Relaxed point defects in Y4O5Se (P-3m1)

Each is one defect in a periodic cell, named by the atoms that it adds and removes. Nearby atoms may have rearranged, and its site needn't be the most stable one. Unless it was free, the lattice is the bulk crystal's, which may come from another functional.

Y in place of one O atom (O34Se7Y29, charge +2, atomic moments summing to 0.9 μB), relaxed in r2SCAN:
70
Lattice="-7.4971 -6.4927 0 -9.3714 3.2464 0 0 0 -12.5903" pbc="T T T"
O -9.558 -3.249 -12.524
O -13.113 -3.117 -12.533
O -11.073 -0.305 -12.535
Y -1.82 -1.104 -11.246
Y -5.636 -1.042 -11.182
Y -11.335 -4.313 -11.074
Y -7.48 -4.3 -11.116
Y -9.41 -1.203 -11.077
Y -13.049 -1.081 -11.117
Y -7.453 2.238 -11.11
O -9.374 -5.436 -10.712
O -3.708 -2.125 -10.723
O -9.324 1.061 -10.716
O -7.475 -2.177 -10.594
O -14.983 -2.103 -10.576
O -5.689 1.093 -10.54
O -11.269 -2.2 -10.448
O -7.52 -4.328 -8.865
O -5.608 -1.091 -8.891
O -1.839 -1.093 -8.924
O -13.114 -1.04 -8.86
O -7.521 2.207 -8.859
O -11.249 -4.374 -8.837
O -9.356 -1.091 -8.842
Y -9.368 -5.437 -8.324
Y -7.479 -2.167 -8.273
Y -14.988 -2.13 -8.275
Y -3.726 -2.139 -8.341
Y -9.363 1.082 -8.326
Y -5.656 1.077 -8.268
Y -11.249 -2.185 -8.229
Se -9.368 -3.259 -6.274
Se -16.839 -3.231 -6.318
Se -13.119 -3.237 -6.273
Se -5.582 -3.229 -6.283
Se -11.238 -0.045 -6.332
Se -7.521 -0.007 -6.285
Se -3.782 0.035 -6.347
Y -1.935 -1.121 -4.623
Y -7.497 -4.244 -4.39
Y -7.427 2.118 -4.383
Y -11.216 -4.329 -4.29
Y -13.114 -1.077 -4.28
Y -9.371 -1.065 -4.287
Y -5.587 -1.067 -4.318
O -7.438 -2.165 -3.737
O -11.243 -2.143 -3.745
O -3.647 -2.094 -3.687
O -5.617 1.09 -3.744
O -9.349 -5.565 -3.583
O -15.067 -2.205 -3.623
O -9.493 1.174 -3.57
Y -0.135 -0.073 -2.365
O -5.578 -1.077 -2.052
O -11.382 -4.256 -2.047
O -9.309 -1.249 -2.04
O -13.018 -0.966 -2.031
O -7.552 -4.367 -1.933
O -7.562 2.148 -1.933
Y -7.383 -2.219 -1.458
Y -11.246 -2.142 -1.407
Y -3.751 -2.099 -1.409
Y -5.691 1.065 -1.443
Y -14.756 -2.001 -1.255
O -1.787 -1.031 -1.18
Y -9.727 -5.167 -1.106
Y -9.272 0.654 -1.122
O -5.548 -3.192 -0.086
O -7.444 -0.149 -0.07
O -3.994 0.256 -0.016

Y in place of one O atom (O34Se7Y29, charge +4, atomic moments summing to 0.8 μB), relaxed in r2SCAN:
70
Lattice="-7.4971 -6.4927 0 -9.3714 3.2464 0 0 0 -12.5903" pbc="T T T"
O -12.925 -3.416 -12.502
O -3.989 -0.077 -12.49
O -7.449 0.249 -12.49
O -11.245 0.01 -12.288
Y -7.495 -4.328 -11.371
Y -2.031 -1.225 -11.08
Y -12.915 -1.143 -11.086
Y -9.417 -0.869 -11.082
O -9.398 -5.466 -10.989
Y -11.339 -4.385 -11.011
O -14.929 -2.161 -11.003
O -7.533 -2.112 -11.001
Y -5.626 -0.968 -11.01
Y -7.401 2.112 -11.012
O -3.906 -2.26 -10.58
O -11.083 -2.249 -10.586
O -9.377 1.268 -10.575
O -5.623 1.086 -10.361
O -7.493 -4.328 -9.015
O -13.086 -1.155 -8.893
O -1.953 -1.074 -8.887
O -9.324 -1.021 -8.89
O -11.203 -4.372 -8.801
O -5.684 -1.092 -8.8
O -7.478 2.223 -8.8
Y -9.34 -5.418 -8.27
Y -7.518 -2.191 -8.265
Y -15.003 -2.134 -8.266
Y -11.214 -2.17 -8.24
Y -3.772 -2.189 -8.242
Y -9.379 1.111 -8.237
Y -5.623 1.083 -8.087
Se -9.467 -3.18 -6.352
Se -5.511 -3.198 -6.352
Se -9.378 3.131 -6.354
Se -13.13 -3.207 -6.202
Se -11.25 0.001 -6.224
Se -7.529 -0.034 -6.203
Se -3.709 -0.012 -6.207
Y -7.493 -4.327 -4.97
Y -11.196 -4.361 -4.242
Y -13.124 -1.117 -4.195
Y -9.341 -1.07 -4.196
Y -5.677 -1.109 -4.238
Y -1.902 -1.064 -4.198
Y -7.497 2.22 -4.24
O -5.619 1.078 -3.713
O -11.164 -2.193 -3.648
O -3.814 -2.223 -3.649
O -9.389 1.164 -3.646
O -9.099 -5.323 -3.498
O -7.555 -2.444 -3.492
O -15.205 -1.974 -3.487
Y -7.5 -4.332 -2.218
O -11.265 -4.405 -1.982
O -5.675 -1.028 -1.974
O -7.428 2.178 -1.976
O -12.944 -1.181 -1.853
O -2.05 -1.18 -1.861
O -9.373 -0.886 -1.851
Y -11.052 -2.266 -1.432
Y -3.927 -2.285 -1.433
Y -5.623 1.083 -1.426
Y -9.391 1.294 -1.432
Y -9.785 -5.676 -1.032
Y -14.561 -2.391 -1.037
Y -7.517 -1.677 -1.031
O -7.506 -6.053 -0.596
O -8.987 -3.467 -0.601
O -6.004 -3.473 -0.596

Y in place of one O atom (O34Se7Y29, charge -2, atomic moments summing to 0.8 μB), loosely relaxed in r2SCAN:
70
Lattice="-7.4971 -6.4927 0 -9.3714 3.2464 0 0 0 -12.5903" pbc="T T T"
O -11.206 -0.02 -12.578
Y -11.282 -4.288 -11.234
Y -1.853 -1.159 -11.229
Y -13.084 -1.081 -11.226
Y -9.42 -1.064 -11.196
Y -5.525 -1.09 -11.21
Y -7.521 2.118 -11.229
Y -7.522 -4.292 -10.932
O -9.462 -5.481 -10.777
O -14.952 -2.185 -10.778
O -7.48 -2.051 -10.78
O -5.627 1.078 -10.752
O -11.243 -2.184 -10.658
O -3.713 -2.22 -10.659
O -9.369 1.097 -10.639
O -11.38 -4.367 -8.963
O -7.425 2.171 -8.968
O -12.978 -1.167 -8.948
O -1.952 -1.202 -8.946
O -5.407 -1.005 -8.948
O -9.507 -0.95 -8.929
Y -9.602 -5.571 -8.511
Y -14.809 -2.24 -8.475
Y -7.481 -1.739 -8.505
Y -9.346 1.187 -8.354
Y -3.783 -2.299 -8.326
Y -11.132 -2.245 -8.334
Y -5.682 1.048 -8.321
Y -7.543 -4.27 -7.471
Se -13.116 -3.243 -6.259
Se -11.237 0.003 -6.256
Se -3.749 -0.005 -6.253
Se -5.526 -3.189 -6.167
Se -7.514 0.035 -6.223
Se -9.373 3.16 -6.156
Se -9.501 -3.181 -6.124
Y -5.647 -1.069 -4.251
Y -11.248 -4.354 -4.223
Y -13.1 -1.089 -4.238
Y -9.37 -1.062 -4.232
Y -1.891 -1.09 -4.241
Y -7.48 2.188 -4.243
Y -7.5 -4.331 -4.113
O -11.248 -2.187 -3.656
O -3.772 -2.164 -3.673
O -9.365 1.097 -3.667
O -5.624 1.084 -3.662
O -9.364 -5.423 -3.619
O -7.51 -2.177 -3.637
O -14.989 -2.135 -3.627
O -13.101 -1.085 -1.957
O -9.371 -1.083 -1.973
O -5.667 -1.075 -1.984
O -1.89 -1.101 -1.965
O -7.472 2.203 -1.978
O -11.233 -4.369 -1.939
O -7.5 -4.332 -1.877
Y -11.228 -2.187 -1.391
Y -3.79 -2.155 -1.406
Y -9.347 1.097 -1.401
Y -5.637 1.072 -1.385
Y -9.363 -5.45 -1.315
Y -7.515 -2.153 -1.312
Y -14.974 -2.148 -1.319
O -13.069 -3.234 -0.058
O -5.513 -3.172 -0.058
O -3.794 -0.094 -0.071
O -7.544 0.076 -0.095
O -9.382 3.101 -0.059
O -9.458 -3.186 -0.025

Y in place of one O atom (O34Se7Y29, charge -4, atomic moments summing to 0.9 μB), loosely relaxed in r2SCAN:
70
Lattice="-7.4971 -6.4927 0 -9.3714 3.2464 0 0 0 -12.5903" pbc="T T T"
Y -11.261 -4.258 -11.215
Y -1.862 -1.162 -11.204
Y -13.08 -1.065 -11.225
Y -5.561 -1.082 -11.188
Y -9.39 -1.038 -11.168
Y -7.492 2.101 -11.205
Y -7.535 -4.34 -10.917
O -7.492 -2.116 -10.855
O -9.485 -5.499 -10.811
O -14.931 -2.178 -10.826
O -5.582 1.088 -10.804
O -3.726 -2.209 -10.673
O -11.243 -2.148 -10.69
O -9.366 1.123 -10.684
O -11.434 -4.293 -8.969
O -7.351 2.261 -8.976
O -1.879 -1.299 -8.942
O -12.965 -1.142 -8.949
O -5.437 -1.085 -8.946
O -9.57 -0.941 -8.925
Y -9.746 -5.654 -8.522
Y -14.807 -2.187 -8.471
Y -7.515 -1.704 -8.546
Y -5.702 0.996 -8.359
Y -9.236 1.184 -8.376
Y -3.766 -2.272 -8.33
Y -11.141 -2.24 -8.315
Y -7.557 -4.267 -7.553
Se -13.124 -3.246 -6.23
Se -11.238 0.002 -6.217
Se -7.511 0.023 -6.201
Se -3.78 -0.014 -6.214
Se -9.492 -3.183 -6.11
Se -5.538 -3.204 -6.127
Se -9.374 3.17 -6.146
Y -11.244 -4.348 -4.224
Y -13.102 -1.081 -4.225
Y -9.365 -1.067 -4.221
Y -5.654 -1.075 -4.241
Y -1.88 -1.085 -4.238
Y -7.482 2.185 -4.238
Y -7.491 -4.335 -4.142
O -3.764 -2.154 -3.651
O -9.364 -5.419 -3.615
O -11.246 -2.185 -3.637
O -7.517 -2.187 -3.617
O -14.988 -2.142 -3.6
O -9.367 1.092 -3.645
O -5.621 1.088 -3.648
O -9.366 -1.082 -1.955
O -5.677 -1.077 -1.983
O -1.877 -1.093 -1.966
O -7.467 2.198 -1.961
O -11.231 -4.37 -1.948
O -7.498 -4.334 -1.873
O -13.099 -1.083 -1.95
Y -11.227 -2.19 -1.377
Y -3.788 -2.144 -1.393
Y -9.347 1.102 -1.38
Y -5.625 1.07 -1.37
Y -9.362 -5.445 -1.304
Y -7.514 -2.168 -1.287
Y -14.978 -2.146 -1.296
O -13.049 -3.231 -0.078
O -9.485 -3.203 -0.056
O -5.491 -3.165 -0.087
O -3.8 -0.106 -0.109
O -7.532 0.071 -0.092
O -9.379 3.111 -0.073
O -11.21 0.002 -0.001

Y in place of one Se atom (O35Se6Y29, charge +1, atomic moments summing to 1.6 μB), loosely relaxed in r2SCAN:
70
Lattice="-7.4971 -6.4927 0 -9.3714 3.2464 0 0 0 -12.5903" pbc="T T T"
O -7.352 -6.307 -12.579
O -11.338 -0.163 -12.57
O -13.128 -3.236 -12.504
O -3.874 0 -12.53
Y -9.379 -1.23 -11.273
Y -1.927 -1.062 -11.281
Y -7.414 2.277 -11.26
Y -11.318 -4.348 -11.186
Y -7.42 -4.311 -11.199
Y -5.617 -1.06 -11.158
Y -13.065 -1.09 -11.144
O -9.359 1.062 -10.943
O -9.371 -5.406 -10.716
O -11.241 -2.222 -10.577
O -7.46 -2.154 -10.616
O -14.956 -2.117 -10.564
O -3.718 -2.139 -10.593
O -5.652 1.075 -10.584
O -9.363 -1.181 -8.985
O -7.467 2.165 -8.979
O -11.267 -4.362 -8.896
O -7.483 -4.286 -8.93
O -13.089 -1.069 -8.859
O -1.76 -1.102 -8.894
O -5.598 -1.071 -8.838
Y -9.272 0.952 -8.759
Y -9.337 -5.35 -8.439
Y -15.017 -2.163 -8.304
Y -11.252 -2.204 -8.295
Y -7.479 -2.17 -8.302
Y -3.714 -2.167 -8.3
Y -5.617 1.083 -8.295
Se -13.188 -3.265 -6.279
Se -9.37 -3.281 -6.308
Se -5.624 -3.247 -6.296
Se -11.283 -0.078 -6.298
Se -7.619 0.16 -6.336
Y -9.88 2.25 -6.292
Se -3.479 -0.036 -6.245
Y -7.504 -4.384 -4.292
Y -11.245 -4.307 -4.255
Y -13.129 -1.081 -4.271
Y -9.382 -1.077 -4.279
Y -5.624 -1.093 -4.305
Y -7.452 2.216 -4.136
Y -1.974 -1.012 -3.826
O -11.245 -2.158 -3.702
O -14.977 -2.135 -3.663
O -7.508 -2.125 -3.743
O -9.43 1.134 -3.695
O -5.579 1.053 -3.701
O -3.78 -2.188 -3.619
O -9.422 -5.348 -3.537
O -7.486 -4.275 -1.994
O -13.129 -1.105 -1.99
O -5.606 -1.109 -2.029
O -9.382 -1.046 -1.988
O -11.271 -4.301 -1.905
O -7.476 2.156 -1.9
O -1.863 -1.062 -1.625
Y -7.484 -2.118 -1.455
Y -15.017 -2.125 -1.393
Y -11.274 -2.133 -1.41
Y -5.592 1.012 -1.397
Y -9.339 -5.262 -1.296
Y -3.834 -2.25 -1.318
Y -9.292 1.045 -1.302
O -7.426 -0.075 -0.093
O -9.344 -3.193 -0.02
O -5.579 -3.239 -0.012

Y in place of one Se atom (O35Se6Y29, charge +3, atomic moments summing to 1.4 μB), relaxed in r2SCAN:
70
Lattice="-7.4971 -6.4927 0 -9.3714 3.2464 0 0 0 -12.5903" pbc="T T T"
O -7.385 -0.213 -12.558
O -13.033 -3.274 -12.513
O -3.865 0.12 -12.445
Y -7.454 2.217 -11.503
Y -9.299 -1.277 -11.284
Y -2.038 -0.888 -11.279
Y -7.479 -4.38 -11.151
Y -13.073 -1.078 -11.188
Y -11.399 -4.295 -11.112
Y -5.677 -1.052 -11.129
O -9.424 1.093 -11.052
O -9.453 -5.281 -10.596
O -14.946 -2.258 -10.594
O -7.441 -2.259 -10.558
O -11.224 -2.161 -10.569
O -3.76 -2.138 -10.641
O -5.841 1.157 -10.483
O -9.336 -1.183 -8.984
O -1.903 -0.994 -9.002
O -13.07 -1.031 -8.882
Y -9.557 0.94 -8.877
O -7.493 -4.414 -8.835
O -11.365 -4.318 -8.827
O -5.637 -1.06 -8.85
Y -14.931 -2.08 -8.383
O -7.842 2.198 -8.448
Y -9.453 -5.348 -8.333
Y -11.245 -2.163 -8.294
Y -7.484 -2.223 -8.295
Y -3.761 -2.112 -8.323
Y -5.72 1.08 -8.241
Se -11.09 0.199 -6.382
Se -5.604 -3.304 -6.297
Se -9.387 -3.244 -6.305
Se -3.68 0 -6.275
Y -8.793 2.099 -6.306
Se -13.33 -3.306 -6.217
Se -7.378 -0.145 -6.224
Y -11.204 -4.32 -4.285
Y -7.499 -4.286 -4.293
Y -13.12 -1.12 -4.306
Y -9.359 -1.035 -4.301
Y -5.573 -1.136 -4.247
Y -1.979 -1.037 -4.123
O -9.32 1.309 -3.905
O -11.217 -2.145 -3.765
Y -7.293 2.159 -3.786
O -9.34 -5.392 -3.695
O -15.04 -2.191 -3.662
O -3.72 -2.246 -3.68
O -7.507 -2.119 -3.723
O -5.499 1.005 -3.59
O -13.145 -1.181 -2.057
O -11.208 -4.306 -1.985
O -7.495 -4.24 -2.047
O -5.553 -1.153 -1.974
O -9.381 -0.945 -2.049
O -1.925 -1.053 -1.847
O -7.508 2.114 -1.579
Y -9.309 -5.283 -1.4
Y -3.771 -2.328 -1.388
Y -11.245 -2.15 -1.448
Y -7.501 -2.096 -1.442
Y -15.066 -2.034 -1.368
Y -5.458 0.966 -1.322
Y -9.511 1.059 -1.232
O -9.302 -3.131 -0.075
O -11.363 -0.128 -0.12
O -7.585 -6.242 -0.003
O -5.55 -3.374 -0.03

Y in place of one Se atom (O35Se6Y29, charge +5), relaxed in r2SCAN:
70
Lattice="-7.4971 -6.4927 0 -9.3714 3.2464 0 0 0 -12.5903" pbc="T T T"
O -13.003 -3.316 -12.539
O -7.423 -0.234 -12.528
O -3.858 0.157 -12.436
Y -7.411 2.22 -11.57
Y -9.28 -1.334 -11.279
Y -2.088 -0.817 -11.284
Y -13.051 -1.048 -11.195
Y -7.449 -4.4 -11.148
Y -11.426 -4.264 -11.113
Y -5.689 -1.059 -11.127
O -9.462 1.097 -11.132
O -9.463 -5.219 -10.611
O -14.916 -2.281 -10.611
O -11.221 -2.148 -10.553
O -3.754 -2.114 -10.635
O -7.426 -2.297 -10.548
O -5.879 1.165 -10.457
O -9.316 -1.176 -8.987
O -1.896 -0.957 -9.011
Y -9.588 0.938 -8.998
O -13.048 -1.008 -8.878
O -7.48 -4.461 -8.811
O -11.394 -4.298 -8.824
O -5.635 -1.062 -8.845
Y -9.491 -5.314 -8.393
Y -14.892 -2.071 -8.432
Y -7.475 -2.242 -8.303
Y -11.231 -2.142 -8.301
Y -3.756 -2.098 -8.326
O -7.994 2.232 -8.348
Y -5.706 1.061 -8.244
Se -11.018 0.268 -6.453
Se -9.358 -3.263 -6.315
Se -5.634 -3.334 -6.297
Se -7.376 -0.16 -6.256
Se -3.643 0.008 -6.276
Y -8.686 2.1 -6.282
Se -13.393 -3.348 -6.195
Y -11.185 -4.319 -4.311
Y -13.148 -1.139 -4.317
Y -9.377 -1.004 -4.349
Y -7.497 -4.182 -4.23
Y -5.558 -1.115 -4.244
O -9.263 1.495 -4.198
Y -2.005 -1.05 -4.088
O -11.217 -2.129 -3.82
O -9.279 -5.405 -3.742
O -3.735 -2.271 -3.691
O -15.109 -2.221 -3.694
O -7.523 -2.046 -3.733
O -5.482 1.013 -3.592
Y -7.277 2.155 -3.631
O -13.174 -1.218 -2.093
O -9.406 -0.821 -2.124
O -11.172 -4.302 -2.039
O -7.491 -4.168 -2.033
O -5.548 -1.141 -1.971
O -1.92 -1.069 -1.852
Y -11.233 -2.14 -1.488
Y -7.538 -2.012 -1.457
O -7.512 2.106 -1.516
Y -9.289 -5.265 -1.416
Y -3.788 -2.358 -1.397
Y -15.092 -1.996 -1.353
Y -5.386 0.973 -1.315
Y -9.576 1.046 -1.033
O -9.329 -3.078 -0.131
O -11.395 -0.158 -0.139
O -7.606 -6.22 -0.016
O -5.509 -3.385 -0.014

Y in place of one Se atom (O35Se6Y29, charge -1, atomic moments summing to 1.6 μB), relaxed in r2SCAN:
70
Lattice="-7.4971 -6.4927 0 -9.3714 3.2464 0 0 0 -12.5903" pbc="T T T"
O -9.352 -3.236 -12.558
O -11.283 -0.165 -12.572
O -3.813 0.001 -12.583
O -13.062 -3.203 -12.475
Y -1.969 -1.054 -11.301
Y -7.388 2.251 -11.283
Y -11.254 -4.321 -11.154
Y -7.49 -4.308 -11.188
Y -9.369 -1.166 -11.229
Y -5.657 -1.077 -11.189
Y -13.056 -1.128 -11.147
O -9.352 1.127 -10.958
O -9.379 -5.414 -10.664
O -3.81 -2.2 -10.714
O -5.591 1.058 -10.658
O -11.208 -2.195 -10.554
O -14.984 -2.121 -10.623
O -7.488 -2.134 -10.602
O -1.966 -1.168 -9.086
O -7.37 2.128 -9.069
O -9.369 -1.084 -8.952
O -11.251 -4.337 -8.878
O -7.502 -4.221 -8.933
O -13.079 -1.087 -8.883
O -5.611 -1.07 -8.874
Y -9.355 1.153 -8.716
Y -9.27 -5.444 -8.373
Y -15.101 -2.205 -8.352
Y -11.232 -2.17 -8.274
Y -3.764 -2.2 -8.338
Y -7.512 -2.122 -8.299
Y -5.586 1.085 -8.321
Se -13.264 -3.261 -6.268
Se -9.39 -3.262 -6.291
Se -5.642 -3.262 -6.3
Se -11.228 0.042 -6.282
Se -3.522 -0.04 -6.26
Se -7.54 0.125 -6.296
Y -9.51 2.3 -6.258
Y -7.522 -4.461 -4.328
Y -11.269 -4.316 -4.261
Y -13.118 -1.057 -4.275
Y -9.363 -1.102 -4.261
Y -5.617 -1.096 -4.305
Y -7.475 2.215 -4.013
Y -1.878 -1.035 -3.929
O -11.261 -2.158 -3.697
O -7.489 -2.122 -3.728
O -5.58 1.048 -3.651
O -9.485 -5.362 -3.558
O -3.773 -2.18 -3.622
O -14.937 -2.111 -3.626
O -9.373 1.011 -3.548
O -7.528 -4.293 -2.041
O -13.124 -1.087 -1.955
O -5.6 -1.1 -2.009
O -11.279 -4.295 -1.907
O -9.382 -1.125 -1.938
O -7.476 2.171 -1.764
O -1.852 -1.098 -1.689
Y -7.472 -2.156 -1.452
Y -15.061 -2.071 -1.37
Y -11.281 -2.149 -1.391
Y -5.563 1.011 -1.369
Y -9.351 -5.314 -1.326
Y -3.816 -2.222 -1.349
Y -9.332 0.993 -1.282
O -5.687 -3.24 -0.084
O -7.424 -0.116 -0.06
O -7.459 -6.235 -0.013

Y in place of one Se atom (O35Se6Y29, charge -3, atomic moments summing to 1.6 μB), relaxed in r2SCAN:
70
Lattice="-7.4971 -6.4927 0 -9.3714 3.2464 0 0 0 -12.5903" pbc="T T T"
O -7.486 -0.175 -12.586
O -11.247 -0.133 -12.558
O -3.756 -0.011 -12.572
O -7.563 -6.264 -12.539
O -9.325 -3.257 -12.494
O -13.053 -3.182 -12.517
Y -9.361 -1.17 -11.251
Y -1.954 -1.038 -11.279
Y -7.432 2.22 -11.339
Y -11.229 -4.318 -11.17
Y -7.521 -4.323 -11.195
Y -13.054 -1.112 -11.178
Y -5.669 -1.086 -11.225
O -9.367 1.119 -10.912
O -3.809 -2.199 -10.712
O -14.983 -2.138 -10.673
O -5.593 1.066 -10.72
O -9.396 -5.416 -10.593
O -11.225 -2.192 -10.568
O -7.482 -2.154 -10.584
O -1.981 -1.172 -9.065
O -7.387 2.097 -9.106
O -9.379 -1.107 -8.967
O -11.266 -4.327 -8.889
O -7.503 -4.244 -8.937
O -13.08 -1.084 -8.904
O -5.613 -1.072 -8.916
Y -9.373 1.139 -8.69
Y -15.11 -2.214 -8.39
Y -5.595 1.079 -8.358
Y -9.26 -5.483 -8.315
Y -11.243 -2.17 -8.291
Y -3.78 -2.197 -8.343
Y -7.516 -2.141 -8.315
Se -13.327 -3.273 -6.287
Se -9.429 -3.251 -6.31
Se -5.624 -3.304 -6.331
Se -7.444 0.021 -6.339
Se -3.605 -0.009 -6.286
Se -11.172 0.115 -6.314
Y -9.192 2.259 -6.183
Y -7.585 -4.427 -4.324
Y -5.6 -1.154 -4.306
Y -9.3 -1.052 -4.274
Y -11.384 -4.248 -4.198
Y -13.112 -1.165 -4.201
Y -1.896 -1.025 -4.023
Y -7.329 2.341 -3.869
O -7.481 -2.152 -3.72
O -11.134 -2.06 -3.734
O -5.615 0.912 -3.677
O -9.504 -5.369 -3.6
O -3.764 -2.191 -3.642
O -15.07 -1.967 -3.602
O -9.359 1.044 -3.577
O -7.535 -4.295 -1.992
O -5.624 -1.071 -1.964
O -9.377 -1.15 -1.938
O -13.112 -0.966 -1.895
O -11.166 -4.337 -1.846
O -1.862 -1.101 -1.779
O -7.587 2.146 -1.599
Y -11.359 -2.189 -1.459
Y -7.476 -2.163 -1.438
Y -14.985 -2.06 -1.372
Y -3.822 -2.131 -1.368
Y -5.558 1.131 -1.413
Y -9.316 -5.366 -1.349
Y -9.413 0.948 -1.319
O -5.69 -3.219 -0.059

Y in place of one Se atom (O35Se6Y29, charge +2, atomic moments summing to 0.9 μB), loosely relaxed in r2SCAN:
70
Lattice="-7.4971 -6.4927 0 -9.3714 3.2464 0 0 0 -12.5903" pbc="T T T"
O -7.574 -6.242 -12.576
O -13.056 -3.254 -12.502
O -3.854 0.11 -12.468
Y -7.462 2.232 -11.408
Y -9.323 -1.257 -11.292
Y -2.022 -0.916 -11.296
Y -7.504 -4.344 -11.174
Y -13.078 -1.084 -11.18
Y -11.365 -4.306 -11.115
Y -5.671 -1.05 -11.146
O -9.413 1.087 -11.032
O -3.773 -2.151 -10.667
O -9.439 -5.317 -10.6
O -14.966 -2.213 -10.612
O -11.231 -2.168 -10.572
O -7.457 -2.207 -10.58
O -5.786 1.142 -10.515
O -9.36 -1.172 -8.986
O -1.929 -1.036 -9.036
O -7.505 -4.331 -8.895
O -5.631 -1.061 -8.86
O -13.08 -1.042 -8.877
Y -9.542 0.956 -8.854
O -11.332 -4.325 -8.829
O -7.738 2.157 -8.614
Y -14.996 -2.088 -8.387
Y -9.386 -5.383 -8.327
Y -11.254 -2.175 -8.289
Y -7.496 -2.19 -8.304
Y -3.766 -2.128 -8.327
Y -5.691 1.082 -8.255
Se -11.085 0.2 -6.36
Y -8.828 2.184 -6.361
Se -9.386 -3.252 -6.298
Se -5.611 -3.291 -6.297
Se -3.663 -0.005 -6.271
Se -13.34 -3.294 -6.227
Se -7.403 -0.1 -6.23
Y -11.229 -4.321 -4.276
Y -7.497 -4.341 -4.294
Y -13.116 -1.1 -4.298
Y -9.349 -1.066 -4.277
Y -5.573 -1.127 -4.26
Y -1.923 -1.025 -4.101
O -11.231 -2.148 -3.752
Y -7.352 2.167 -3.821
O -9.382 -5.377 -3.659
O -3.706 -2.222 -3.678
O -7.487 -2.136 -3.719
O -9.334 1.184 -3.721
O -14.999 -2.169 -3.632
O -5.541 1.027 -3.597
O -11.234 -4.305 -1.967
O -7.502 -4.269 -2.04
O -13.137 -1.151 -2.037
O -5.55 -1.138 -1.986
O -9.374 -1.029 -2.003
O -1.908 -1.053 -1.818
O -7.507 2.136 -1.615
Y -9.327 -5.291 -1.384
Y -3.764 -2.3 -1.388
Y -11.262 -2.155 -1.435
Y -7.471 -2.126 -1.44
Y -15.054 -2.044 -1.352
Y -9.467 1.028 -1.279
Y -5.499 0.981 -1.323
O -11.348 -0.138 -0.106
O -5.586 -3.335 -0.05
O -9.306 -3.175 -0.032
O -7.382 -0.19 -0.001

Y in place of one Se atom (O35Se6Y29, charge +4, atomic moments summing to 0.5 μB), loosely relaxed in r2SCAN:
70
Lattice="-7.4971 -6.4927 0 -9.3714 3.2464 0 0 0 -12.5903" pbc="T T T"
O -7.416 -0.226 -12.552
O -13.035 -3.303 -12.52
O -3.859 0.155 -12.434
Y -7.413 2.244 -11.541
Y -9.289 -1.331 -11.297
Y -2.076 -0.812 -11.279
Y -13.076 -1.061 -11.18
Y -7.445 -4.387 -11.139
Y -11.419 -4.282 -11.098
Y -5.688 -1.051 -11.132
O -9.451 1.096 -11.138
O -9.452 -5.229 -10.591
O -14.934 -2.28 -10.565
O -7.433 -2.27 -10.559
O -11.231 -2.156 -10.566
O -3.75 -2.115 -10.643
O -5.872 1.166 -10.463
O -9.333 -1.18 -9.002
O -1.881 -0.969 -9.003
Y -9.577 0.928 -9.015
O -5.635 -1.052 -8.856
O -13.078 -1.018 -8.874
O -7.483 -4.398 -8.831
O -11.379 -4.313 -8.814
Y -14.944 -2.065 -8.354
O -7.962 2.194 -8.368
Y -9.445 -5.319 -8.326
Y -11.252 -2.155 -8.304
Y -7.48 -2.214 -8.294
Y -3.76 -2.095 -8.328
Y -5.717 1.073 -8.231
Se -11.056 0.23 -6.451
Se -5.585 -3.282 -6.297
Se -9.396 -3.219 -6.314
Se -3.665 0.012 -6.273
Y -8.824 2.066 -6.317
Se -13.384 -3.327 -6.193
Se -7.347 -0.144 -6.231
Y -11.199 -4.308 -4.3
Y -7.497 -4.265 -4.313
Y -13.131 -1.123 -4.314
Y -9.353 -1.015 -4.347
Y -5.561 -1.132 -4.25
O -9.273 1.444 -4.177
Y -1.989 -1.011 -4.111
O -11.211 -2.123 -3.8
O -9.329 -5.378 -3.706
O -3.707 -2.25 -3.686
O -15.057 -2.205 -3.678
O -7.514 -2.095 -3.746
Y -7.278 2.159 -3.714
O -5.49 1.009 -3.587
O -7.488 -4.204 -2.064
O -13.154 -1.192 -2.077
O -9.385 -0.847 -2.113
O -11.199 -4.292 -2.01
O -5.542 -1.151 -1.967
O -1.897 -1.059 -1.85
O -7.51 2.111 -1.572
Y -11.23 -2.132 -1.483
Y -7.522 -2.052 -1.478
Y -9.293 -5.256 -1.415
Y -3.763 -2.342 -1.398
Y -15.08 -2.008 -1.376
Y -5.422 0.974 -1.322
Y -9.542 1.048 -1.062
O -9.315 -3.089 -0.132
O -11.371 -0.156 -0.135
O -7.587 -6.218 -0.003
O -5.52 -3.395 -0.009
